Relaxed surfaces of TaS2 (R3m)

Miller indices refer to the conventional cell with roughly a = 3.3 Å, c = 19.0 Å. A slab's termination, or an adsorbate's site, needn't be the most stable one. Unless it was free, the lattice is the bulk crystal's, which may come from another functional.

A (0001) slab (4 S and 2 Ta atoms, net moment 1.3 μB), relaxed in r2SCAN with the first 2 atoms held:
6
Lattice="3.3267 0 0 -1.6633 2.881 0 0 0 24.1575" pbc="T T F"
S 0 0 10.557
S 0 1.921 13.601
S 0 0 7.443
Ta 0 1.921 9
Ta 1.663 0.96 15.156
S 0 1.921 16.715

A (0001) slab (4 S and 2 Ta atoms, net moment 1.3 μB), relaxed in r2SCAN with the first 3 atoms held:
6
Lattice="3.3267 0 0 -1.6633 2.881 0 0 0 24.1575" pbc="T T F"
S 0 0 6.193
Ta 0 1.921 7.75
S 0 0 9.307
S 0 1.921 12.568
Ta 1.663 0.96 14.122
S 0 1.921 15.679

A (0001) slab with H added as an adsorbate (1 H, 16 S and 8 Ta atoms, net moment 3 μB), relaxed in r2SCAN with the first 12 atoms held:
25
Lattice="6.6534 0 0 -3.3267 5.762 0 0 0 24.1575" pbc="T T F"
S 0 0 6.193
S 3.327 0 6.193
S -1.663 2.881 6.193
S 1.663 2.881 6.193
Ta 0 1.921 7.75
Ta 3.327 1.921 7.75
Ta -1.663 4.802 7.75
Ta 1.663 4.802 7.75
S 0 0 9.307
S 3.327 0 9.307
S -1.663 2.881 9.307
S 1.663 2.881 9.307
S 3.327 1.941 12.537
S -1.681 4.791 12.537
S 1.681 4.791 12.537
S 0 1.921 12.704
Ta 1.776 0.895 14.11
Ta 4.877 0.895 14.11
Ta 3.327 3.841 14.104
Ta 0 3.972 14.11
S 0 1.921 15.54
S 3.327 1.94 15.699
S -1.68 4.792 15.699
S 1.68 4.792 15.699
H 0 1.921 16.893

A (0001) slab (4 S and 2 Ta atoms), relaxed in RPBE with the first 2 atoms held:
6
Lattice="3.3267 0 0 -1.6633 2.881 0 0 0 24.184" pbc="T T F"
S 0 0 10.583
S 0 1.921 13.601
S 0 0 7.424
Ta 0 1.921 9.004
Ta 1.663 0.96 15.179
S 0 1.921 16.76

A (0001) slab (4 S and 2 Ta atoms), relaxed in RPBE with the first 3 atoms held:
6
Lattice="3.3267 0 0 -1.6633 2.881 0 0 0 24.184" pbc="T T F"
S 0 0 6.174
Ta 0 1.921 7.754
S 0 0 9.333
S 0 1.921 14.103
Ta 1.663 0.96 15.682
S 0 1.921 17.26

A (0001) slab with N added as an adsorbate (1 N, 12 S and 6 Ta atoms), relaxed in RPBE with the first 9 atoms held:
19
Lattice="0 5.762 0 -4.99 2.881 0 0 0 24.184" pbc="T T F"
S -3.327 1.921 6.174
S 0 1.921 6.174
S -1.663 4.802 6.174
Ta -1.663 0.96 7.755
Ta -3.327 3.841 7.755
Ta 0 3.841 7.755
S -3.327 1.921 9.333
S 0 1.921 9.333
S -1.663 4.802 9.333
S -4.982 3.486 14.05
S -1.672 3.486 14.05
S -3.327 6.312 14.055
Ta -3.327 2.496 15.616
Ta -0.015 2.515 15.635
Ta -1.648 5.396 15.635
S -3.327 6.214 17.208
S -4.956 3.574 17.326
S -1.698 3.574 17.326
N -3.327 2.797 17.745

A (0001) slab with N added as an adsorbate (1 N, 12 S and 6 Ta atoms), relaxed in RPBE with the first 9 atoms held:
19
Lattice="0 5.762 0 -4.99 2.881 0 0 0 24.184" pbc="T T F"
S 0 0 6.174
S -1.663 2.881 6.174
S -3.327 5.762 6.174
Ta -3.327 1.921 7.754
Ta 0 1.921 7.754
Ta -1.663 4.802 7.754
S 0 0 9.333
S -1.663 2.881 9.333
S -3.327 5.762 9.333
S -3.338 2.136 14.314
S -4.979 5.017 14.314
S -1.663 5.024 14.309
Ta -1.663 1.171 15.907
Ta -3.323 4.063 15.889
Ta -0.004 4.063 15.889
S -3.45 2.185 17.491
S -4.867 5.066 17.491
S -1.663 4.985 17.645
N -1.663 6.668 18.035

A (0001) slab with N added as an adsorbate (1 N, 12 S and 6 Ta atoms), relaxed in RPBE with the first 9 atoms held:
19
Lattice="0 5.762 0 -4.99 2.881 0 0 0 24.184" pbc="T T F"
S 0 0 6.174
S -1.663 2.881 6.174
S -3.327 5.762 6.174
Ta -3.327 1.921 7.754
Ta 0 1.921 7.754
Ta -1.663 4.802 7.754
S 0 0 9.333
S -1.663 2.881 9.333
S -3.327 5.762 9.333
S -4.988 4.801 14.035
S -1.661 4.8 14.035
S -3.325 1.92 14.18
Ta -1.597 0.922 15.65
Ta -0.063 3.804 15.653
Ta -3.326 3.915 15.653
S -3.323 1.919 17.203
S -4.989 4.8 17.249
S -1.661 4.801 17.249
N -3.323 1.919 18.736

A (0001) slab with N added as an adsorbate (1 N, 12 S and 6 Ta atoms), relaxed in RPBE with the first 9 atoms held:
19
Lattice="0 5.762 0 -4.99 2.881 0 0 0 24.184" pbc="T T F"
S -3.327 1.921 6.174
S 0 1.921 6.174
S -1.663 4.802 6.174
Ta -1.663 0.96 7.755
Ta -3.327 3.841 7.755
Ta 0 3.841 7.755
S -3.327 1.921 9.333
S 0 1.921 9.333
S -1.663 4.802 9.333
S -4.929 2.846 14.174
S -1.663 2.951 14.174
S -3.387 5.727 14.174
N -1.663 0.96 15.836
Ta -3.41 1.969 15.841
Ta -1.663 4.705 15.841
Ta -4.906 4.85 15.841
S -4.931 2.847 17.508
S -1.663 2.949 17.508
S -3.386 5.728 17.508

A (0001) slab (12 S and 6 Ta atoms), relaxed in RPBE with the first 9 atoms held:
18
Lattice="0 5.762 0 -4.99 2.881 0 0 0 24.184" pbc="T T F"
S -3.327 1.921 6.174
S 0 1.921 6.174
S -1.663 4.802 6.174
Ta -1.663 0.96 7.755
Ta -3.327 3.841 7.755
Ta 0 3.841 7.755
S -3.327 1.921 9.333
S 0 1.921 9.333
S -1.663 4.802 9.333
S 0 0.498 14.23
S -1.664 3.379 14.23
S -3.327 6.26 14.23
Ta -3.327 2.418 15.807
Ta 0 2.419 15.807
Ta -1.663 5.3 15.807
S 0 0.498 17.384
S -1.663 3.379 17.384
S -3.327 6.259 17.384

A (0001) slab with N added as an adsorbate (1 N, 16 S and 8 Ta atoms, net moment 3.6 μB), relaxed in r2SCAN with the first 12 atoms held:
25
Lattice="6.6534 0 0 -3.3267 5.762 0 0 0 24.1575" pbc="T T F"
S 0 0 6.193
S 3.327 0 6.193
S -1.663 2.881 6.193
S 1.663 2.881 6.193
Ta 0 1.921 7.75
Ta 3.327 1.921 7.75
Ta -1.663 4.802 7.75
Ta 1.663 4.802 7.75
S 0 0 9.307
S 3.327 0 9.307
S -1.663 2.881 9.307
S 1.663 2.881 9.307
S 0.05 1.95 12.555
S 3.409 1.95 12.554
S 1.73 4.858 12.554
S -1.596 4.84 12.726
Ta 5.056 0.999 14.131
Ta 1.73 1.118 14.133
Ta 0.17 3.82 14.133
Ta 3.292 3.821 14.132
S -1.6 4.838 15.608
S 0.052 1.951 15.716
S 3.408 1.951 15.716
S 1.73 4.857 15.716
N -1.613 4.831 17.177

A (0001) slab with N added as an adsorbate (1 N, 16 S and 8 Ta atoms, net moment 2.9 μB), relaxed in r2SCAN with the first 12 atoms held:
25
Lattice="6.6534 0 0 -3.3267 5.762 0 0 0 24.1575" pbc="T T F"
S 0 1.921 6.193
S 3.327 1.921 6.193
S -1.663 4.802 6.193
S 1.663 4.802 6.193
Ta 1.663 0.96 7.752
Ta 4.99 0.96 7.752
Ta 0 3.841 7.752
Ta 3.327 3.841 7.752
S 0 1.921 9.307
S 3.327 1.921 9.307
S -1.663 4.802 9.307
S 1.663 4.802 9.307
S 6.615 0.001 12.619
S 1.591 2.839 12.566
S 4.972 2.848 12.619
S -0.007 5.758 12.587
Ta 3.236 1.932 14.141
Ta 1.627 4.718 14.141
Ta -1.679 4.792 14.112
Ta 0.022 1.933 14.181
S 3.457 0.075 15.681
S 1.613 2.852 15.754
S 4.842 2.887 15.821
S 3.258 5.63 15.821
N -1.903 4.663 16.202

A (0001) slab with N added as an adsorbate (1 N, 16 S and 8 Ta atoms, net moment 5.2 μB), relaxed in r2SCAN with the first 12 atoms held:
25
Lattice="6.6534 0 0 -3.3267 5.762 0 0 0 24.1575" pbc="T T F"
S 0 0 6.193
S 3.327 0 6.193
S -1.663 2.881 6.193
S 1.663 2.881 6.193
Ta 0 1.921 7.75
Ta 3.327 1.921 7.75
Ta -1.663 4.802 7.75
Ta 1.663 4.802 7.75
S 0 0 9.307
S 3.327 0 9.307
S -1.663 2.881 9.307
S 1.663 2.881 9.307
S 3.327 1.921 12.532
S 0 2 12.56
S -1.594 4.762 12.56
S 1.594 4.762 12.56
N 0 0 14.162
Ta 1.723 0.995 14.158
Ta 4.93 0.995 14.158
Ta 0 3.841 14.152
Ta 3.327 3.772 14.158
S 3.327 1.921 15.789
S 0 2.005 15.754
S -1.59 4.759 15.754
S 1.59 4.759 15.754

A (0001) slab with O added as an adsorbate (1 O, 12 S and 6 Ta atoms), relaxed in RPBE with the first 9 atoms held:
19
Lattice="0 5.762 0 -4.99 2.881 0 0 0 24.184" pbc="T T F"
S 0 0 6.174
S -1.663 2.881 6.174
S -3.327 5.762 6.174
Ta -3.327 1.921 7.754
Ta 0 1.921 7.754
Ta -1.663 4.802 7.754
S 0 0 9.333
S -1.663 2.881 9.333
S -3.327 5.762 9.333
S -4.987 4.8 14.219
S -1.66 4.8 14.219
S -3.324 1.919 14.361
Ta -1.596 0.922 15.827
Ta -0.061 3.803 15.827
Ta -3.324 3.914 15.827
S -3.323 1.919 17.319
S -4.987 4.8 17.43
S -1.661 4.8 17.43
O -3.323 1.918 18.818

A (0001) slab with O added as an adsorbate (1 O, 12 S and 6 Ta atoms), relaxed in RPBE with the first 9 atoms held:
19
Lattice="0 5.762 0 -4.99 2.881 0 0 0 24.184" pbc="T T F"
S -3.327 1.921 6.174
S 0 1.921 6.174
S -1.663 4.802 6.174
Ta -1.663 0.96 7.755
Ta -3.327 3.841 7.755
Ta 0 3.841 7.755
S -3.327 1.921 9.333
S 0 1.921 9.333
S -1.663 4.802 9.333
S -4.798 2.77 14.208
S -1.663 3.103 14.208
S -3.519 5.651 14.208
O -1.663 0.96 15.691
Ta -3.365 1.943 15.879
Ta -4.952 4.824 15.879
Ta -1.663 4.758 15.879
S -4.882 2.818 17.538
S -1.663 3.006 17.538
S -3.435 5.699 17.538

A (0001) slab with CO added as an adsorbate (1 C, 1 O, 12 S and 6 Ta atoms), relaxed in RPBE with the first 9 atoms held:
20
Lattice="0 5.762 0 -4.99 2.881 0 0 0 24.184" pbc="T T F"
S 0 0 6.174
S -1.663 2.881 6.174
S -3.327 5.762 6.174
Ta -3.327 1.921 7.754
Ta 0 1.921 7.754
Ta -1.663 4.802 7.754
S 0 0 9.333
S -1.663 2.881 9.333
S -3.327 5.762 9.333
S -4.988 4.799 14.062
S -1.661 4.799 14.062
S -3.325 7.68 14.062
Ta -3.324 3.839 15.639
Ta -4.988 6.72 15.639
Ta -1.661 6.72 15.639
S -4.988 4.799 17.216
S -1.661 4.799 17.216
S -3.325 7.68 17.216
O -1.562 3.173 21.197
C -1.717 2.115 21.59

A (0001) slab with H added as an adsorbate (1 H, 12 S and 6 Ta atoms), relaxed in RPBE with the first 9 atoms held:
19
Lattice="0 5.762 0 -4.99 2.881 0 0 0 24.184" pbc="T T F"
S 0 0 6.174
S -1.663 2.881 6.174
S -3.327 5.762 6.174
Ta -3.327 1.921 7.754
Ta 0 1.921 7.754
Ta -1.663 4.802 7.754
S 0 0 9.333
S -1.663 2.881 9.333
S -3.327 5.762 9.333
S -4.793 4.688 14.034
S -1.467 4.688 14.034
S -3.13 1.807 14.163
Ta -1.401 0.809 15.625
Ta -3.13 3.803 15.625
Ta -4.859 6.571 15.625
S -3.13 1.807 17.117
S -4.793 4.688 17.235
S -1.467 4.688 17.235
H -3.13 1.807 18.476

A (0001) slab with H added as an adsorbate (1 H, 12 S and 6 Ta atoms), relaxed in RPBE with the first 9 atoms held:
19
Lattice="0 5.762 0 -4.99 2.881 0 0 0 24.184" pbc="T T F"
S -3.327 1.921 6.174
S 0 1.921 6.174
S -1.663 4.802 6.174
Ta -1.663 0.96 7.755
Ta -3.327 3.841 7.755
Ta 0 3.841 7.755
S -3.327 1.921 9.333
S 0 1.921 9.333
S -1.663 4.802 9.333
S -4.952 2.859 14.347
S -1.663 2.925 14.347
S -3.365 5.74 14.347
H -1.663 0.96 15.944
Ta -3.294 1.902 15.942
Ta -0.032 1.902 15.942
Ta -1.663 4.839 15.942
S -4.952 2.859 17.537
S -1.663 2.925 17.537
S -3.365 5.74 17.537

A (0001) slab with OH added as an adsorbate (1 H, 1 O, 12 S and 6 Ta atoms), relaxed in RPBE with the first 9 atoms held:
20
Lattice="0 5.762 0 -4.99 2.881 0 0 0 24.184" pbc="T T F"
S 0 0 6.174
S -1.663 2.881 6.174
S -3.327 5.762 6.174
Ta -3.327 1.921 7.754
Ta 0 1.921 7.754
Ta -1.663 4.802 7.754
S 0 0 9.333
S -1.663 2.881 9.333
S -3.327 5.762 9.333
S -4.849 4.892 14.131
S -1.513 4.888 14.133
S -3.185 2.009 14.282
Ta -1.446 1.003 15.728
Ta -3.183 4.023 15.724
Ta -4.921 6.763 15.737
S -3.185 2.023 17.164
S -4.849 4.886 17.345
S -1.523 4.887 17.349
O -3.217 2.038 18.835
H -2.697 2.828 19.095
